Relaxed structures: I-42m Zr3GeO8(001) on Pbca HfO2(001)

2 cells of Zr3GeO8(001) on 1 of HfO2(001), with [010] along [100]; the film is strained by +0.6% and −0.5% in the plane and +0.1% along its normal. The learned potential PET-MAD placed the film on the substrate, for up to three pairs of terminations. DFT then relaxed up to 6 Å on each side of the interface, with the rest of the substrate held and the rest of the film rigid, and the same atoms of each slab alone.

The strained slab of I-42m Zr3GeO8(001) alone (8 Ge, 64 O and 24 Zr atoms), relaxed in r2SCAN+rVV10:
96
Lattice="5.037 0 0 0 9.9676 0 0 0 33.6" pbc="T T F"
O 0.389 2.512 6.726
O 2.748 4.819 6.724
O 0.389 7.496 6.726
O 2.748 9.803 6.724
Ge 1.566 3.664 7.417
Ge 1.566 8.648 7.417
Zr 4.078 1.169 7.655
Zr 4.078 6.153 7.655
O 2.642 2.591 8.392
O 0.512 4.771 8.376
O 2.642 7.575 8.391
O 0.512 9.754 8.376
O 3.107 0.196 9.342
O 5.023 2.125 9.322
O 3.108 5.179 9.342
O 5.023 7.109 9.322
Zr 1.474 1.059 10.186
Zr 3.957 3.571 10.242
Zr 1.474 6.043 10.185
Zr 3.957 8.555 10.242
O 2.422 2.593 11.14
O 0.475 4.56 11.136
O 2.422 7.577 11.14
O 0.475 9.544 11.136
O 5.014 2.168 11.921
O 2.897 4.979 11.922
O 5.014 7.152 11.921
O 2.897 9.963 11.922
Ge 3.958 1.08 12.836
Zr 1.44 3.572 12.836
Ge 3.958 6.064 12.836
Zr 1.44 8.556 12.836
O 5.033 0.022 13.776
O 2.879 2.134 13.777
O 5.033 5.006 13.776
O 2.879 7.117 13.777
O 0.448 2.596 14.5
O 2.425 4.541 14.505
O 0.448 7.58 14.5
O 2.425 9.525 14.505
Zr 1.44 1.081 15.455
Zr 3.959 3.574 15.452
Zr 1.44 6.065 15.455
Zr 3.959 8.557 15.452
O 4.947 0.108 16.405
O 2.97 2.055 16.405
O 4.947 5.091 16.405
O 2.97 7.039 16.405
O 0.365 2.515 17.132
O 2.514 4.632 17.133
O 0.365 7.498 17.132
O 2.514 9.616 17.133
Zr 3.958 1.08 18.071
Ge 1.44 3.572 18.072
Zr 3.958 6.064 18.071
Ge 1.44 8.556 18.072
O 2.515 2.514 19.012
O 0.36 4.625 19.012
O 2.515 7.498 19.012
O 0.36 9.609 19.012
O 2.967 0.104 19.736
O 4.944 2.049 19.74
O 2.967 5.088 19.736
O 4.944 7.033 19.74
Zr 1.44 1.082 20.688
Zr 3.958 3.573 20.69
Zr 1.44 6.066 20.688
Zr 3.958 8.557 20.69
O 2.428 2.599 21.641
O 0.452 4.547 21.64
O 2.428 7.583 21.641
O 0.452 9.531 21.64
O 2.878 0.009 22.383
O 0.005 2.152 22.384
O 2.878 4.993 22.383
O 0.005 7.136 22.384
Ge 3.959 1.08 23.298
Zr 1.441 3.571 23.32
Ge 3.959 6.064 23.298
Zr 1.441 8.555 23.32
O 5.034 0.005 24.208
O 2.886 2.158 24.209
O 5.034 4.989 24.208
O 2.886 7.142 24.209
O 0.438 2.57 25.033
O 2.449 4.572 25.032
O 0.438 7.554 25.033
O 2.449 9.556 25.032
Zr 1.443 1.079 25.932
Zr 3.962 3.572 25.916
Zr 1.443 6.063 25.932
Zr 3.962 8.556 25.916
O 2.786 2.245 26.883
O 0.096 4.901 26.883
O 2.786 7.229 26.883
O 0.096 9.885 26.883

The interface (8 Ge, 28 Hf, 120 O and 24 Zr atoms), relaxed in r2SCAN+rVV10:
180
Lattice="5.037 0 0 0 9.9676 0 0 0 51.84" pbc="T T F"
O 2.62 4.955 6.652
O 4.933 9.943 6.654
O 0.306 2.807 6.915
O 2.214 7.791 6.914
Hf 3.788 3.776 7.678
Hf 3.769 8.76 7.68
Hf 0.967 1.214 7.854
Hf 1.555 6.196 7.853
O 2.897 2.089 8.261
O 4.663 7.073 8.26
O 0.092 4.8 8.978
O 2.43 9.782 8.979
O 2.598 4.78 9.157
O 4.961 9.766 9.157
O 0.425 2.192 9.616
O 2.095 7.175 9.615
Hf 3.688 1.139 10.13
Hf 3.872 6.123 10.127
Hf 1.298 3.841 10.512
Hf 1.223 8.825 10.512
O 3.108 2.874 11.008
O 4.449 7.86 11.008
O 2.475 0.21 11.558
O 0.046 5.194 11.557
O 4.986 0.265 11.728
O 2.572 5.249 11.728
O 0.662 2.902 12.308
O 1.856 7.885 12.308
Hf 3.807 3.836 12.77
Hf 3.749 8.819 12.77
Hf 1.288 1.148 13.136
Hf 1.23 6.132 13.136
O 3.181 2.082 13.598
O 4.375 7.066 13.598
O 2.506 4.749 14.195
O 0.012 9.733 14.195
O 5.025 4.749 14.318
O 2.531 9.733 14.318
O 0.662 2.082 14.915
O 1.856 7.066 14.915
Hf 3.807 1.148 15.377
Hf 3.749 6.132 15.377
Hf 1.288 3.836 15.743
Hf 1.23 8.819 15.743
O 3.181 2.902 16.205
O 4.375 7.885 16.205
O 2.506 0.234 16.802
O 0.012 5.218 16.802
O 5.025 0.234 16.925
O 2.531 5.218 16.925
O 0.662 2.902 17.522
O 1.856 7.885 17.522
Hf 3.807 3.836 17.984
Hf 3.749 8.819 17.984
Hf 1.288 1.148 18.35
Hf 1.23 6.132 18.35
O 3.181 2.082 18.812
O 4.375 7.066 18.812
O 2.525 4.742 19.398
O 5.031 9.734 19.424
O 2.518 9.718 19.527
O 5.036 4.751 19.555
O 0.68 2.063 20.145
O 1.865 7.077 20.105
Hf 3.773 1.117 20.601
Hf 3.755 6.14 20.599
Hf 1.335 3.832 20.938
Hf 1.213 8.816 20.967
O 3.291 2.873 21.494
O 4.392 7.847 21.46
O 2.393 0.305 22.017
O 0.025 5.215 22.071
O 2.559 5.227 22.09
O 4.906 0.172 22.204
O 0.895 2.973 22.712
O 1.919 7.83 22.652
Hf 3.93 3.82 23.199
Hf 3.683 8.759 23.265
Hf 1.082 1.139 23.612
Hf 1.311 6.091 23.566
O 4.646 7.244 24.233
O 4.353 2.181 24.349
O 2.603 4.709 24.566
O 2.437 9.743 24.586
O 0.047 4.846 24.843
O 4.936 9.806 24.873
O 1.994 2.186 25.111
O 2.19 7.182 25.112
Zr 3.671 6.076 25.95
Zr 3.573 1.128 25.988
Zr 1.153 3.672 26.123
Zr 1.135 8.646 26.059
O 0.093 7.113 26.947
O 0.052 2.151 26.991
O 2.045 0.175 27.062
O 2.131 5.174 27.055
O 2.546 2.623 27.638
O 4.676 4.694 27.587
O 4.626 9.681 27.585
O 2.538 7.614 27.655
Zr 1.06 1.183 28.6
Ge 3.607 3.68 28.598
Zr 1.102 6.183 28.595
Ge 3.59 8.665 28.61
O 4.675 7.607 29.533
O 4.662 2.625 29.55
O 2.558 4.74 29.556
O 2.543 9.725 29.57
O 0.084 0.195 30.237
O 0.1 5.189 30.238
O 2.069 2.166 30.251
O 2.079 7.152 30.256
Zr 3.605 1.186 31.204
Zr 1.086 3.677 31.207
Zr 3.605 6.17 31.204
Zr 1.086 8.661 31.207
O 4.593 2.704 32.157
O 2.617 4.651 32.157
O 4.593 7.688 32.157
O 2.617 9.635 32.157
O 0.011 0.127 32.884
O 2.16 2.244 32.885
O 0.011 5.111 32.884
O 2.16 7.228 32.885
Ge 1.086 1.185 33.824
Zr 3.605 3.676 33.823
Ge 1.086 6.168 33.824
Zr 3.605 8.66 33.823
O 2.161 0.127 34.764
O 0.007 2.238 34.764
O 2.161 5.11 34.764
O 0.007 7.222 34.764
O 2.613 2.701 35.488
O 4.59 4.645 35.492
O 2.613 7.684 35.488
O 4.59 9.629 35.492
Zr 3.605 1.185 36.443
Zr 1.087 3.678 36.44
Zr 3.605 6.169 36.443
Zr 1.087 8.662 36.44
O 2.074 0.212 37.393
O 0.098 2.159 37.392
O 2.074 5.196 37.393
O 0.098 7.143 37.392
O 2.53 2.619 38.119
O 4.679 4.736 38.12
O 2.53 7.603 38.119
O 4.679 9.72 38.12
Zr 1.086 1.184 39.058
Ge 3.605 3.676 39.059
Zr 1.086 6.168 39.058
Ge 3.605 8.66 39.059
O 4.68 2.619 39.999
O 2.525 4.73 39.999
O 4.68 7.602 39.999
O 2.525 9.713 39.999
O 0.108 0.214 40.757
O 2.062 2.151 40.759
O 0.108 5.198 40.757
O 2.062 7.135 40.759
Zr 3.606 1.186 41.677
Zr 1.088 3.677 41.7
Zr 3.606 6.17 41.677
Zr 1.088 8.661 41.7
O 4.571 2.715 42.578
O 2.638 4.644 42.579
O 4.571 7.698 42.578
O 2.638 9.628 42.579
O 0.009 0.103 43.512
O 2.16 2.275 43.512
O 0.009 5.087 43.512
O 2.16 7.259 43.512
Zr 3.604 3.679 44.244
Zr 3.604 8.663 44.244
Ge 1.085 1.188 44.474
Ge 1.085 6.171 44.474
O 2.26 0.035 45.181
O 4.947 2.343 45.178
O 2.26 5.018 45.181
O 4.947 7.327 45.178

The strained slab of I-42m Zr3GeO8(001) alone (8 Ge, 64 O and 24 Zr atoms), relaxed in r2SCAN+rVV10:
96
Lattice="5.037 0 0 0 9.9676 0 0 0 33.6" pbc="T T F"
O 2.452 2.519 6.728
O 4.778 4.829 6.727
O 2.452 7.503 6.728
O 4.778 9.813 6.727
Zr 3.615 1.183 7.685
Zr 1.096 3.674 7.664
Zr 3.615 6.166 7.685
Zr 1.096 8.658 7.665
O 2.1 0.18 8.565
O 0.096 2.18 8.565
O 2.1 5.164 8.565
O 0.096 7.164 8.565
O 2.545 2.591 9.395
O 4.689 4.751 9.395
O 2.545 7.575 9.395
O 4.69 9.734 9.395
Zr 1.098 1.179 10.281
Ge 3.617 3.671 10.302
Zr 1.098 6.163 10.281
Ge 3.617 8.655 10.302
O 4.698 2.598 11.215
O 2.536 4.744 11.215
O 4.697 7.582 11.215
O 2.537 9.728 11.215
O 0.111 0.201 11.964
O 2.085 2.156 11.964
O 0.111 5.185 11.964
O 2.085 7.14 11.964
Zr 3.616 1.177 12.906
Zr 1.097 3.669 12.909
Zr 3.616 6.161 12.906
Zr 1.097 8.652 12.909
O 4.604 2.695 13.859
O 2.627 4.642 13.858
O 4.604 7.679 13.859
O 2.627 9.626 13.858
O 0.022 0.118 14.585
O 2.171 2.236 14.586
O 0.022 5.102 14.585
O 2.171 7.219 14.586
Ge 1.097 1.176 15.525
Zr 3.615 3.667 15.524
Ge 1.097 6.16 15.525
Zr 3.615 8.651 15.524
O 2.172 0.118 16.465
O 0.017 2.229 16.466
O 2.172 5.102 16.465
O 0.017 7.213 16.466
O 2.624 2.692 17.189
O 4.601 4.636 17.194
O 2.624 7.676 17.189
O 4.601 9.62 17.194
Zr 3.615 1.177 18.144
Zr 1.097 3.669 18.141
Zr 3.615 6.16 18.144
Zr 1.097 8.653 18.141
O 2.085 0.203 19.094
O 0.109 2.151 19.094
O 2.085 5.187 19.094
O 0.109 7.134 19.094
O 2.541 2.61 19.821
O 4.689 4.727 19.822
O 2.541 7.594 19.821
O 4.689 9.711 19.822
Zr 1.097 1.175 20.76
Ge 3.615 3.668 20.76
Zr 1.097 6.159 20.76
Ge 3.615 8.651 20.76
O 4.69 2.61 21.701
O 2.536 4.721 21.701
O 4.69 7.594 21.701
O 2.536 9.705 21.701
O 0.119 0.205 22.458
O 2.073 2.143 22.46
O 0.119 5.189 22.458
O 2.073 7.126 22.46
Zr 3.617 1.178 23.378
Zr 1.098 3.669 23.402
Zr 3.617 6.161 23.378
Zr 1.098 8.652 23.402
O 4.582 2.706 24.28
O 2.648 4.635 24.28
O 4.582 7.69 24.28
O 2.648 9.619 24.28
O 0.02 0.094 25.214
O 2.171 2.266 25.214
O 0.02 5.078 25.214
O 2.171 7.25 25.214
Zr 3.614 3.67 25.946
Zr 3.614 8.654 25.946
Ge 1.096 1.179 26.176
Ge 1.096 6.163 26.176
O 2.271 0.026 26.882
O 4.957 2.334 26.88
O 2.271 5.01 26.882
O 4.957 7.318 26.88
